Relaxed point defects in Tm3ZnN (Pnma)

Each is one defect in a periodic cell, named by the atoms that it adds and removes. Nearby atoms may have rearranged, and its site needn't be the most stable one. Unless it was free, the lattice is the bulk crystal's, which may come from another functional.

One Zn vacancy (N12Tm36Zn11), relaxed in r2SCAN:
59
Lattice="-6.583 0 6.5055 0 -9.2363 6.5055 6.583 9.2363 6.5055" pbc="T T T"
Zn 0.127 -2.288 3.195
N 3.271 4.6 3.281
Tm 1.488 0.379 4.739
Tm 1.493 4.234 4.743
Tm -1.783 0.364 5.015
Tm -0.099 -2.313 5.988
N -0.017 -4.621 6.499
N -0.005 0.004 6.521
N -0.005 4.612 6.515
Zn -3.165 -2.291 6.572
Zn 3.432 6.91 6.589
Tm 0.048 -6.93 7.005
Tm 0.006 2.306 7.043
Tm -4.801 -4.218 7.995
Tm 1.748 -4.24 8.009
Tm 1.747 -0.45 8.02
Tm -4.834 -0.386 8.003
Tm 1.739 5.054 8.017
Tm 5.053 8.874 8.25
Tm -1.538 -4.258 8.253
Tm -1.529 -0.366 8.302
Tm 5.097 5.011 8.282
Tm 3.354 2.304 9.019
Tm -3.277 2.309 9.183
Tm -3.252 -6.926 9.267
Zn 0.12 -2.332 9.685
N 3.286 0.008 9.726
N 3.287 4.593 9.72
Zn 0.141 6.922 9.687
Zn -0.136 -6.928 9.811
N -3.295 -4.605 9.764
N -3.315 0.02 9.785
Zn -0.193 2.307 9.831
N 3.29 9.229 9.761
Tm -3.337 -2.286 10.298
Tm 3.243 -2.328 10.303
Tm 3.244 6.918 10.279
Tm 1.506 0.394 11.225
Tm 1.511 4.218 11.229
Tm -5.074 -4.967 11.254
Tm -1.778 -4.982 11.516
Tm 4.794 0.403 11.487
Tm 4.794 4.203 11.487
Tm -1.838 0.482 11.603
Tm -1.828 4.143 11.593
Tm -0.084 -2.292 12.472
Tm -0.082 6.912 12.469
Zn -3.427 -6.924 12.908
N 0.005 0.007 13.008
N 6.57 -0.006 13.001
Zn 3.175 2.303 12.971
N 0.011 4.611 13.01
Zn -3.155 -2.318 13.098
Tm 0.151 2.308 13.581
Tm 1.788 -0.387 14.492
Tm -1.534 -4.252 14.796
Tm -1.489 -0.404 14.79
Zn -0.125 2.308 16.35
Tm 1.509 0.351 17.757

One N vacancy (N11Tm36Zn12), relaxed in r2SCAN:
59
Lattice="-6.583 0 6.5055 0 -9.2363 6.5055 6.583 9.2363 6.5055" pbc="T T T"
Zn 0.073 -2.309 3.189
N -3.292 0 3.253
Zn -0.077 2.3 3.343
N 3.292 4.618 3.253
Tm 1.59 0.374 4.826
Tm 1.554 4.25 4.787
Tm -1.697 0.376 4.952
Tm -0.035 -2.307 5.985
Zn 3.21 2.304 6.435
N 0.001 -4.615 6.514
N 0.003 0.001 6.507
N 0 4.618 6.505
Zn -3.212 -2.304 6.576
Zn 3.375 6.931 6.573
Tm 0.044 2.312 7.024
Tm 0.037 -6.857 7.071
Tm -4.853 -4.243 8.048
Tm 1.742 -4.221 8.046
Tm 1.736 5 8.037
Tm -4.841 -0.409 8.106
Tm 1.708 -0.377 8.07
Tm -1.565 -4.215 8.224
Tm -1.57 -0.368 8.202
Tm 5.021 4.991 8.221
Tm 4.959 8.829 8.234
Tm -3.245 -6.915 9.227
Tm -3.265 2.313 9.236
Tm 3.316 2.313 9.226
Zn 0.081 -2.3 9.695
N -3.296 -4.617 9.757
N -3.298 -0.003 9.751
N 3.298 0.003 9.765
Zn -0.081 2.3 9.821
N 3.296 4.617 9.759
Tm -3.316 -2.313 10.29
Tm 3.265 -2.313 10.28
Tm 3.245 6.915 10.29
Tm -4.959 -8.829 11.282
Tm -5.021 -4.991 11.295
Tm 1.57 0.368 11.314
Tm 1.565 4.215 11.293
Tm -1.708 0.377 11.447
Tm 4.841 0.409 11.411
Tm -1.736 -5 11.479
Tm -1.742 4.221 11.471
Tm 4.853 4.243 11.468
Tm -0.037 6.857 12.445
Tm -0.044 -2.312 12.492
Zn -3.375 -6.931 12.944
Zn 3.212 2.304 12.941
N -0.003 -0.001 13.009
N -0.001 4.615 13.002
Zn -3.21 -2.304 13.082
Tm 0.035 2.307 13.532
Tm 1.697 -0.376 14.564
Tm -1.554 -4.25 14.73
Tm -1.59 -0.374 14.69
Zn 0.077 -2.3 16.173
Zn -0.073 2.309 16.327
